Relaxed crystal structures

Sc4CI5 (C2/m), relaxed in r2SCAN+rVV10:
{"group": "C2/m", "cell": {"a": 18.467, "b": 3.79, "c": 8.076, "beta": 102.6}, "sites": [["Sc", "4i", 0.1216, 0, 0.0605], ["Sc", "4i", 0.5002, 0, 0.1827], ["C", "2a", 0, 0, 0], ["I", "2c", 0, 0, 0.5], ["I", "4i", 0.3368, 0, 0.1742], ["I", "4i", 0.3374, 0, 0.665]]}

ScRu3C (Pm-3m), relaxed in r2SCAN+rVV10:
{"group": "Pm-3m", "cell": {"a": 4.047}, "sites": [["Ru", "3c", 0, 0.5, 0.5], ["Sc", "1a", 0, 0, 0], ["C", "1b", 0.5, 0.5, 0.5]]}

Sc2Rh6C (Fm-3m), relaxed in r2SCAN+rVV10:
{"group": "Fm-3m", "cell": {"a": 7.914}, "sites": [["Sc", "8c", 0.25, 0.25, 0.25], ["Rh", "24e", 0.2557, 0, 0], ["C", "4a", 0, 0, 0]]}

Sc2Ir6C (Fm-3m), relaxed in r2SCAN+rVV10:
{"group": "Fm-3m", "cell": {"a": 7.962}, "sites": [["Sc", "8c", 0.25, 0.25, 0.25], ["Ir", "24e", 0.2567, 0, 0], ["C", "4a", 0, 0, 0]]}

Sc2Ru2Rh4C (I4/mmm), relaxed in r2SCAN+rVV10:
{"group": "I4/mmm", "cell": {"a": 5.594, "c": 7.924}, "sites": [["Sc", "4d", 0, 0.5, 0.25], ["Rh", "8h", 0.2576, 0.2576, 0], ["Ru", "4e", 0, 0, 0.2545], ["C", "2a", 0, 0, 0]]}

Sc3ZnC (Pm-3m), relaxed in LDA:
{"group": "Pm-3m", "cell": {"a": 4.407}, "sites": [["Sc", "3c", 0, 0.5, 0.5], ["Zn", "1a", 0, 0, 0], ["C", "1b", 0.5, 0.5, 0.5]]}

Sc2Ru6C (Fm-3m), relaxed in LDA:
{"group": "Fm-3m", "cell": {"a": 7.836}, "sites": [["Sc", "8c", 0.25, 0.25, 0.25], ["Ru", "24e", 0.2597, 0, 0], ["C", "4a", 0, 0, 0]]}

Sc2Os6C (Fm-3m), relaxed in LDA:
{"group": "Fm-3m", "cell": {"a": 7.907}, "sites": [["Sc", "8c", 0.25, 0.25, 0.25], ["Os", "24e", 0.2613, 0, 0], ["C", "4a", 0, 0, 0]]}

Sc2Ru6C (Fm-3m), relaxed in r2SCAN+rVV10:
{"group": "Fm-3m", "cell": {"a": 7.924}, "sites": [["Sc", "8c", 0.25, 0.25, 0.25], ["Ru", "24e", 0.26, 0, 0], ["C", "4a", 0, 0, 0]]}

Sc3RuC4 (Immm), relaxed in LDA:
{"group": "Immm", "cell": {"a": 3.244, "b": 4.442, "c": 12.164}, "sites": [["Ru", "2a", 0, 0, 0], ["Sc", "2c", 0.5, 0.5, 0], ["Sc", "4j", 0.5, 0, 0.1898], ["C", "8l", 0, 0.3404, 0.1287]]}

ScTc3C (Pm-3m), relaxed in r2SCAN+rVV10:
{"group": "Pm-3m", "cell": {"a": 4.116}, "sites": [["Tc", "3c", 0, 0.5, 0.5], ["Sc", "1a", 0, 0, 0], ["C", "1b", 0.5, 0.5, 0.5]]}

Sc2RuRh5C (I4mm), relaxed in r2SCAN+rVV10:
{"group": "I4mm", "cell": {"a": 5.595, "c": 7.919}, "sites": [["Sc", "4b", 0, 0.5, 0.25], ["Rh", "8c", 0.2566, 0.2566, -0.0001], ["Ru", "2a", 0, 0, 0.2562], ["Rh", "2a", 0, 0, 0.7457], ["C", "2a", 0, 0, 0.0055]]}
